Relaxed structures: Fm-3m NiSi2(111) on R-3c AlF3(0001)

7 cells of NiSi2(111) on 4 of AlF3(0001), with [3-1-2] along [1-210]; the film is strained by −4.6% and −4.6% in the plane and +4.2% along its normal. The learned potential PET-MAD placed the film on the substrate, for up to three pairs of terminations. DFT then relaxed up to 6 Å on each side of the interface, with the rest of the substrate held and the rest of the film rigid, and the same atoms of each slab alone.

The interface (36 Al, 108 F, 28 Ni and 56 Si atoms), relaxed in r2SCAN+rVV10:
228
Lattice="-9.5902 0 0 4.7951 -8.3054 0 0 0 46.08" pbc="T T F"
F -2.363 -6.904 7.014
F -4.76 -2.751 7.014
F 2.723 -6.011 7.223
F 0.325 -1.858 7.223
F 1.335 -8.228 7.611
F -1.063 -4.075 7.611
Al 2.224 -7.052 8.399
Al -0.174 -2.899 8.399
Al -2.379 -6.89 8.624
Al -4.777 -2.737 8.624
F -3.902 -6.656 9.427
F -4.333 -4.217 9.415
F -6.3 -2.504 9.427
F -6.731 -0.065 9.415
F 2.954 -8.279 9.54
F 0.884 -6.622 9.51
F 0.557 -4.127 9.54
F -1.514 -2.469 9.51
F 3.282 -5.855 9.599
F -1.46 -5.789 9.573
F 0.885 -1.702 9.599
F -3.857 -1.637 9.573
Al -4.873 -5.567 10.553
Al 0.04 -5.494 10.578
Al -7.271 -1.414 10.553
Al -2.357 -1.341 10.578
F -5.273 -6.929 11.631
F -0.502 -6.91 11.594
F -3.378 -5.261 11.564
F 1.463 -5.271 11.631
F -5.736 -4.387 11.599
F -0.949 -4.408 11.617
F -7.67 -2.777 11.631
F -2.899 -2.757 11.594
F -5.776 -1.108 11.564
F -0.934 -1.119 11.631
F -3.347 -0.256 11.617
F -8.133 -0.234 11.599
Al -0.01 -8.302 12.641
Al -2.408 -4.149 12.641
Al -7.184 -4.154 12.665
Al -9.582 -0.001 12.665
F -1.441 -8.033 13.695
F 3.354 -8.033 13.695
F -3.839 -7.194 13.695
F 0.956 -7.194 13.695
F -1.913 -5.537 13.695
F 2.882 -5.537 13.695
F -3.839 -3.88 13.695
F 0.956 -3.88 13.695
F -6.236 -3.041 13.695
F -1.441 -3.041 13.695
F -4.311 -1.384 13.695
F 0.484 -1.384 13.695
Al -2.398 -6.921 14.735
Al 2.398 -6.921 14.735
Al -4.795 -2.768 14.735
Al 0 -2.768 14.735
F -0.957 -6.649 15.775
F 3.839 -6.649 15.775
F -3.354 -5.809 15.775
F 1.441 -5.809 15.775
F -5.28 -4.153 15.775
F -0.485 -4.153 15.775
F -3.354 -2.496 15.775
F 1.441 -2.496 15.775
F -5.752 -1.657 15.775
F -0.957 -1.657 15.775
F -7.677 0 15.775
F -2.882 0 15.775
Al -4.795 -5.537 16.815
Al 0 -5.537 16.815
Al -7.193 -1.384 16.815
Al -2.398 -1.384 16.815
F -4.311 -6.921 17.855
F 0.484 -6.921 17.855
F -6.236 -5.264 17.855
F -1.441 -5.264 17.855
F -3.839 -4.425 17.855
F 0.957 -4.425 17.855
F -6.708 -2.768 17.855
F -1.913 -2.768 17.855
F -8.634 -1.112 17.855
F -3.839 -1.112 17.855
F -6.236 -0.273 17.855
F -1.441 -0.273 17.855
Al -2.398 -4.153 18.895
Al 2.398 -4.153 18.895
Al -4.795 0 18.895
Al 0 0 18.895
F -3.354 -8.033 19.935
F 1.441 -8.033 19.935
F -0.957 -7.194 19.935
F 3.839 -7.194 19.935
F -2.882 -5.537 19.935
F 1.913 -5.537 19.935
F -5.752 -3.88 19.935
F -0.957 -3.88 19.935
F -3.354 -3.041 19.935
F 1.441 -3.041 19.935
F -5.28 -1.384 19.935
F -0.485 -1.384 19.935
Al -2.404 -6.923 21.001
Al 2.414 -6.918 20.962
Al -4.817 -2.756 20.98
Al 0.003 -2.777 20.97
F -3.829 -1.593 21.925
F -1.819 -0.01 21.948
F -3.881 -6.633 21.985
F 0.996 -6.641 22.002
F -1.401 -5.798 21.997
F 0.517 -4.147 22.041
F -1.467 -2.551 21.984
F -2.005 -8.304 22.109
F 3.318 -5.81 22.071
F -4.389 -4.121 22.051
F -6.258 -2.462 22.055
F 0.92 -1.694 22.076
Al -2.375 -1.363 22.96
Al -4.825 -5.538 23.087
Al 0.059 -5.535 23.054
Al -7.266 -1.435 23.165
F -0.457 -6.989 23.936
F -3.254 -5.243 23.909
F -3.084 -2.717 23.933
F -3.319 -0.146 23.864
F -0.959 -4.493 24.129
F -0.969 -1.235 24.064
F -5.137 -6.929 24.158
F 1.418 -5.304 24.243
F -7.603 -2.859 24.241
F -5.798 -1.12 24.18
F -5.719 -4.505 24.281
F -8.223 -0.404 24.283
Al -2.461 -4.016 24.912
Al -4.683 -0.036 24.947
Al -0.218 -0.052 25.241
Al 2.388 -4.229 25.446
F 3.012 -8.021 25.861
F -1.772 -2.97 26.02
F -4.031 -1.149 26.047
F -0.715 -7.359 26.189
F -3.507 -4.769 26.165
F 0.609 -3.769 26.198
Si 2.669 -5.823 27.609
Si -8.982 -0.087 27.64
Si -6.302 -2.592 27.693
Si -3.526 -4.793 27.948
Si 0.002 -3.643 27.857
Si -0.749 -7.18 27.969
Si -2.853 -1.224 27.954
Ni -4.898 -6.379 28.717
Ni -1.442 -5.194 28.731
Ni -0.754 -1.663 28.739
Ni -6.931 -0.48 28.72
Ni 1.322 -7.518 28.76
Ni -4.207 -2.832 28.795
Ni 1.953 -4.017 28.946
Si 3.377 -7.97 29.478
Si -2.847 -6.814 29.472
Si -5.586 -4.417 29.543
Si -8.291 -2.022 29.511
Si -4.877 -0.843 29.509
Si 0.611 -5.589 29.586
Si -2.133 -3.221 29.553
Si 1.299 -7.57 31.03
Si -4.886 -6.399 31.004
Si -1.459 -5.21 31.02
Si -0.76 -1.647 31.019
Si -6.941 -0.468 31.009
Si 1.96 -4.022 31.137
Si -4.199 -2.838 31.054
Ni 3.343 -7.983 31.941
Ni -2.828 -6.791 31.927
Ni -4.88 -0.854 31.937
Ni 0.576 -5.62 31.991
Ni -5.552 -4.43 31.974
Ni -2.135 -3.233 31.956
Ni -8.31 -2.027 31.976
Si -0.784 -7.201 32.781
Si 2.655 -6.011 32.764
Si -3.503 -4.823 32.776
Si -0.083 -3.625 32.775
Si -6.247 -2.44 32.762
Si -2.824 -1.255 32.763
Si -8.991 -0.058 32.773
Si 3.338 -7.984 34.272
Si -2.827 -6.797 34.272
Si 0.598 -5.611 34.272
Si -5.567 -4.424 34.272
Si -2.142 -3.238 34.272
Si -8.307 -2.051 34.272
Si -4.882 -0.865 34.272
Ni -0.773 -7.193 35.12
Ni 2.653 -6.007 35.12
Ni -3.513 -4.82 35.12
Ni -0.087 -3.634 35.12
Ni -6.253 -2.447 35.12
Ni -2.828 -1.261 35.12
Ni -8.993 -0.074 35.12
Si 1.282 -7.588 35.999
Si -4.883 -6.402 35.999
Si -1.458 -5.215 35.999
Si 1.967 -4.029 35.999
Si -4.198 -2.842 35.999
Si -0.773 -1.656 35.999
Si -6.938 -0.469 35.999
Si -0.774 -7.19 37.498
Si 2.651 -6.004 37.498
Si -3.514 -4.817 37.498
Si -0.089 -3.631 37.498
Si -6.254 -2.444 37.498
Si -2.829 -1.258 37.498
Si -8.994 -0.071 37.498
Ni 1.281 -7.586 38.309
Ni -4.884 -6.4 38.309
Ni -1.459 -5.213 38.309
Ni 1.966 -4.027 38.309
Ni -4.199 -2.84 38.309
Ni -0.774 -1.654 38.309
Ni -6.939 -0.467 38.309
Si 3.335 -7.98 39.143
Si -2.83 -6.794 39.143
Si 0.595 -5.607 39.143
Si -5.57 -4.421 39.143
Si -2.145 -3.234 39.143
Si -8.31 -2.048 39.143
Si -4.885 -0.861 39.143

The strained slab of Fm-3m NiSi2(111) alone (28 Ni and 56 Si atoms), relaxed in r2SCAN+rVV10:
84
Lattice="-9.5902 0 0 4.7951 -8.3054 0 0 0 25.6" pbc="T T F"
Si -0.801 -7.175 7.226
Si 2.624 -5.988 7.226
Si -3.541 -4.801 7.226
Si -0.116 -3.615 7.226
Si -6.281 -2.429 7.226
Si -2.856 -1.242 7.226
Si -9.021 -0.056 7.226
Ni 1.257 -7.564 8.041
Ni -4.908 -6.378 8.041
Ni -1.483 -5.191 8.041
Ni 1.942 -4.005 8.041
Ni -4.223 -2.818 8.041
Ni -0.798 -1.632 8.041
Ni -6.963 -0.445 8.041
Si 3.318 -7.962 8.828
Si -2.847 -6.775 8.828
Si 0.578 -5.589 8.828
Si -5.588 -4.402 8.828
Si -2.162 -3.216 8.828
Si -8.328 -2.029 8.828
Si -4.902 -0.843 8.828
Si 1.259 -7.568 10.327
Si -4.906 -6.382 10.327
Si -1.481 -5.195 10.327
Si 1.944 -4.009 10.327
Si -4.221 -2.822 10.327
Si -0.796 -1.636 10.327
Si -6.961 -0.449 10.327
Ni 3.318 -7.963 11.203
Ni -2.847 -6.776 11.203
Ni 0.578 -5.59 11.203
Ni -5.587 -4.403 11.203
Ni -2.162 -3.216 11.203
Ni -8.327 -2.03 11.203
Ni -4.902 -0.844 11.203
Si -0.788 -7.172 12.052
Si 2.637 -5.985 12.052
Si -3.528 -4.799 12.052
Si -0.103 -3.612 12.052
Si -6.268 -2.426 12.052
Si -2.843 -1.239 12.052
Si -9.008 -0.053 12.052
Si 3.32 -7.963 13.536
Si -2.845 -6.777 13.536
Si 0.58 -5.59 13.536
Si -5.585 -4.404 13.536
Si -2.16 -3.217 13.536
Si -8.325 -2.031 13.536
Si -4.9 -0.844 13.536
Ni -0.79 -7.173 14.384
Ni 2.635 -5.987 14.384
Ni -3.53 -4.8 14.384
Ni -0.105 -3.614 14.384
Ni -6.27 -2.427 14.384
Ni -2.845 -1.241 14.384
Ni -9.011 -0.054 14.384
Si 1.264 -7.568 15.264
Si -4.901 -6.382 15.264
Si -1.476 -5.195 15.264
Si 1.949 -4.009 15.264
Si -4.216 -2.822 15.264
Si -0.791 -1.636 15.264
Si -6.956 -0.449 15.264
Si -0.792 -7.17 16.762
Si 2.633 -5.984 16.762
Si -3.532 -4.797 16.762
Si -0.107 -3.611 16.762
Si -6.272 -2.424 16.762
Si -2.847 -1.238 16.762
Si -9.012 -0.051 16.762
Ni 1.263 -7.566 17.573
Ni -4.902 -6.38 17.573
Ni -1.477 -5.193 17.573
Ni 1.948 -4.006 17.573
Ni -4.217 -2.82 17.573
Ni -0.792 -1.634 17.573
Ni -6.957 -0.447 17.573
Si 3.317 -7.96 18.408
Si -2.848 -6.774 18.408
Si 0.577 -5.587 18.408
Si -5.588 -4.401 18.408
Si -2.163 -3.214 18.408
Si -8.328 -2.028 18.408
Si -4.903 -0.841 18.408

The interface (36 Al, 108 F, 28 Ni and 56 Si atoms), relaxed in r2SCAN+rVV10:
228
Lattice="-9.5902 0 0 4.7951 -8.3054 0 0 0 48" pbc="T T F"
F 2.425 -6.735 7.183
F 0.027 -2.582 7.183
Al 2.452 -6.866 8.808
Al 0.054 -2.714 8.808
F -4.001 -6.348 9.46
F -1.356 -5.573 9.531
F -6.399 -2.195 9.46
F -3.754 -1.42 9.531
F 3.098 -8.258 9.568
F 0.938 -6.662 9.576
F -6.295 -5.58 9.609
F 0.7 -4.105 9.568
F -1.46 -2.51 9.576
F -8.692 -1.428 9.609
Al -0.079 -5.516 10.606
Al -2.476 -1.363 10.606
Al -4.809 -5.612 10.71
Al -7.207 -1.459 10.71
F -3.366 -5.192 11.643
F -5.726 -4.38 11.64
F -5.763 -1.04 11.643
F -8.123 -0.228 11.64
F -5.352 -6.941 11.717
F -0.512 -6.894 11.681
F 1.435 -5.284 11.655
F -0.906 -4.34 11.721
F -7.749 -2.789 11.717
F -2.909 -2.741 11.681
F -0.963 -1.131 11.655
F -3.304 -0.188 11.721
Al 0.009 -8.269 12.713
Al 2.387 -4.186 12.721
Al -2.388 -4.117 12.713
Al -0.01 -0.033 12.721
F -3.843 -7.209 13.749
F 2.913 -5.56 13.739
F -1.931 -5.532 13.746
F -6.241 -3.057 13.749
F -4.329 -1.379 13.746
F 0.515 -1.407 13.739
F 3.354 -8.067 13.784
F -1.442 -8.03 13.765
F 0.946 -7.163 13.781
F -3.839 -3.878 13.765
F 0.956 -3.914 13.784
F -1.452 -3.01 13.781
Al -2.398 -6.921 14.808
Al 2.398 -6.921 14.808
Al -4.795 -2.768 14.808
Al 0 -2.768 14.808
F -0.957 -6.649 15.848
F 3.839 -6.649 15.848
F -3.354 -5.809 15.848
F 1.441 -5.809 15.848
F -5.28 -4.153 15.848
F -0.485 -4.153 15.848
F -3.354 -2.496 15.848
F 1.441 -2.496 15.848
F -5.752 -1.657 15.848
F -0.957 -1.657 15.848
F -7.677 0 15.848
F -2.882 0 15.848
Al -4.795 -5.537 16.888
Al 0 -5.537 16.888
Al -7.193 -1.384 16.888
Al -2.398 -1.384 16.888
F -4.311 -6.921 17.928
F 0.484 -6.921 17.928
F -6.236 -5.264 17.928
F -1.441 -5.264 17.928
F -3.839 -4.425 17.928
F 0.957 -4.425 17.928
F -6.708 -2.768 17.928
F -1.913 -2.768 17.928
F -8.634 -1.112 17.928
F -3.839 -1.112 17.928
F -6.236 -0.273 17.928
F -1.441 -0.273 17.928
Al -2.398 -4.153 18.968
Al 2.398 -4.153 18.968
Al -4.795 0 18.968
Al 0 0 18.968
F -3.354 -8.033 20.008
F 1.441 -8.033 20.008
F -0.957 -7.194 20.008
F 3.839 -7.194 20.008
F -2.882 -5.537 20.008
F 1.913 -5.537 20.008
F -5.752 -3.88 20.008
F -0.957 -3.88 20.008
F -3.354 -3.041 20.008
F 1.441 -3.041 20.008
F -5.28 -1.384 20.008
F -0.485 -1.384 20.008
Al -2.398 -6.921 21.048
Al 2.398 -6.921 21.048
Al -4.795 -2.768 21.048
Al 0 -2.768 21.048
F -1.913 -8.297 22.096
F -3.853 -6.682 22.064
F 0.938 -6.669 22.082
F -1.434 -5.779 22.066
F 3.352 -5.816 22.09
F -4.3 -4.175 22.064
F 0.48 -4.138 22.088
F -6.235 -2.503 22.077
F -1.427 -2.515 22.13
F -3.813 -1.683 22.119
F -8.638 -1.64 22.073
F -1.928 -0.002 22.119
Al -4.782 -5.571 23.122
Al 0.02 -5.513 23.119
Al -7.193 -1.392 23.131
Al -2.363 -1.393 23.163
F -0.599 -6.893 24.119
F -3.276 -5.33 24.084
F 1.517 -5.251 24.074
F -5.65 -4.376 24.133
F -7.697 -2.797 24.114
F -5.715 -1.116 24.126
F -5.258 -6.942 24.184
F -0.941 -1.128 24.242
F -3.366 -0.36 24.247
F -8.124 -0.312 24.21
F -0.978 -4.488 24.252
F -2.903 -2.749 24.266
Al -0.042 -8.206 25.111
Al -2.497 -4.176 25.182
Al -7.065 -4.107 25.189
Al -4.719 -8.287 25.308
F 1.071 -6.981 25.919
F 3.043 -5.534 26.178
F 0.954 -4.176 26.154
F 3.311 -8.113 26.293
F -6.437 -3.007 26.31
F -3.862 -7.32 26.384
F -3.549 -4.466 26.437
F -1.378 -3.393 26.392
F 0.438 -1.521 26.367
F -5.641 -0.252 26.506
Al 2.413 -6.864 27.111
Al 0.148 -3.023 27.155
F -2.032 -1.558 28.011
F 0.956 -7.676 28.076
Si 3.335 -6.255 29.378
Si 0.617 -3.772 29.451
Si 0.111 -7.428 29.57
Si -2.751 -5.022 29.584
Si -5.469 -2.65 29.586
Si -2.086 -1.488 29.633
Si -8.238 -0.284 29.582
Ni -2.009 -7.02 30.336
Ni 4.104 -8.201 30.436
Ni -4.837 -4.684 30.363
Ni -7.531 -2.252 30.427
Ni 1.316 -5.753 30.456
Ni -1.43 -3.461 30.487
Ni -4.122 -1.089 30.514
Si 2.05 -7.741 31.167
Si -4.102 -6.626 31.157
Si -0.715 -5.411 31.23
Si -6.866 -4.237 31.175
Si -3.486 -3.091 31.226
Si -0.012 -1.889 31.175
Si -6.184 -0.68 31.225
Si 4.103 -8.188 32.699
Si -2.05 -7.005 32.668
Si 1.348 -5.789 32.707
Si -4.824 -4.649 32.678
Si -1.395 -3.449 32.736
Si -7.544 -2.261 32.708
Si -4.119 -1.069 32.746
Ni 2.046 -7.776 33.588
Ni -4.105 -6.609 33.57
Ni -0.711 -5.423 33.62
Ni -6.856 -4.23 33.604
Ni -3.458 -3.063 33.609
Ni -0.014 -1.864 33.592
Ni -6.188 -0.669 33.606
Si -0.013 -7.395 34.432
Si 3.421 -6.209 34.423
Si -2.764 -5.027 34.445
Si 0.671 -3.841 34.428
Si -5.506 -2.647 34.439
Si -2.076 -1.461 34.415
Si -8.245 -0.278 34.431
Si 2.037 -7.793 35.922
Si -4.128 -6.606 35.922
Si -0.703 -5.42 35.922
Si -6.868 -4.233 35.922
Si -3.443 -3.046 35.922
Si -0.018 -1.86 35.922
Si -6.183 -0.673 35.922
Ni -0.019 -7.397 36.77
Ni 3.406 -6.21 36.77
Ni -2.759 -5.024 36.77
Ni 0.666 -3.838 36.77
Ni -5.499 -2.651 36.77
Ni -2.074 -1.465 36.77
Ni -8.239 -0.278 36.77
Si 4.091 -8.187 37.65
Si -2.074 -7.001 37.65
Si 1.351 -5.814 37.65
Si -4.814 -4.628 37.65
Si -1.389 -3.441 37.65
Si -7.554 -2.255 37.65
Si -4.129 -1.068 37.65
Si -0.017 -7.394 39.148
Si 3.408 -6.208 39.148
Si -2.757 -5.021 39.148
Si 0.668 -3.835 39.148
Si -5.497 -2.648 39.148
Si -2.072 -1.462 39.148
Si -8.237 -0.275 39.148
Ni 4.093 -8.185 39.959
Ni -2.072 -6.999 39.959
Ni 1.353 -5.812 39.959
Ni -4.812 -4.626 39.959
Ni -1.387 -3.439 39.959
Ni -7.553 -2.253 39.959
Ni -4.127 -1.067 39.959
Si 2.038 -7.788 40.794
Si -4.127 -6.602 40.794
Si -0.702 -5.416 40.794
Si -6.867 -4.229 40.794
Si -3.442 -3.042 40.794
Si -0.017 -1.856 40.794
Si -6.182 -0.669 40.794
